Relaxed crystal structures

Gd2Ni2Al (Immm), relaxed in r2SCAN:
{"group": "Immm", "cell": {"a": 4.077, "b": 5.413, "c": 8.628}, "sites": [["Gd", "4i", 0, 0, 0.3013], ["Ni", "4g", 0, 0.2609, 0], ["Al", "2b", 0, 0.5, 0.5]]}

Ca2YNi2 (R-3), relaxed in r2SCAN:
{"group": "R-3", "cell": {"a": 8.741, "c": 16.442}, "sites": [["Ca", "18f", 0.4036, 0.0943, 0.9283], ["Ni", "18f", 0.301, 0.0775, 0.1088], ["Y", "3a", 0, 0, 0], ["Y", "6c", 0, 0, 0.2049]]}

Ca2MgNi2 (R-3), relaxed in PBE:
{"group": "R-3", "cell": {"a": 8.446, "c": 15.938}, "sites": [["Ca", "18f", 0.4035, 0.0844, 0.9285], ["Ni", "18f", 0.3087, 0.0733, 0.1061], ["Mg", "3a", 0, 0, 0], ["Mg", "6c", 0, 0, 0.1959]]}

La2YNi2 (R-3), no spin, relaxed in r2SCAN:
{"group": "R-3", "cell": {"a": 8.9, "c": 16.227}, "sites": [["La", "18f", 0.3958, 0.0915, 0.9236], ["Ni", "18f", 0.308, 0.0704, 0.1024], ["Y", "3a", 0, 0, 0], ["Y", "6c", 0, 0, 0.2039]]}

La6Y3Ni6H (R-3), no spin, relaxed in r2SCAN:
{"group": "R-3", "cell": {"a": 8.879, "c": 16.285}, "sites": [["La", "18f", 0.3961, 0.0901, 0.9244], ["Ni", "18f", 0.3093, 0.0694, 0.102], ["Y", "3a", 0, 0, 0], ["Y", "6c", 0, 0, 0.203], ["H", "3b", 0, 0, 0.5]]}

Y2ZrNi2 (R-3), relaxed in r2SCAN:
{"group": "R-3", "cell": {"a": 8.26, "c": 15.977}, "sites": [["Y", "18f", 0.4091, 0.0897, 0.926], ["Ni", "18f", 0.308, 0.069, 0.102], ["Zr", "3a", 0, 0, 0], ["Zr", "6c", 0, 0, 0.1947]]}

Sc2ZrNi2 (R-3), relaxed in r2SCAN:
{"group": "R-3", "cell": {"a": 7.949, "c": 14.862}, "sites": [["Sc", "18f", 0.4197, 0.0983, 0.9253], ["Ni", "18f", 0.3085, 0.0587, 0.1013], ["Zr", "3a", 0, 0, 0], ["Zr", "6c", 0, 0, 0.2075]]}

Sc2Ni2In (P4/mbm), relaxed in PBE:
{"group": "P4/mbm", "cell": {"a": 7.203, "c": 3.328}, "sites": [["Sc", "4h", 0.1702, 0.6702, 0.5], ["Ni", "4g", 0.3769, 0.8769, 0], ["In", "2a", 0, 0, 0]]}
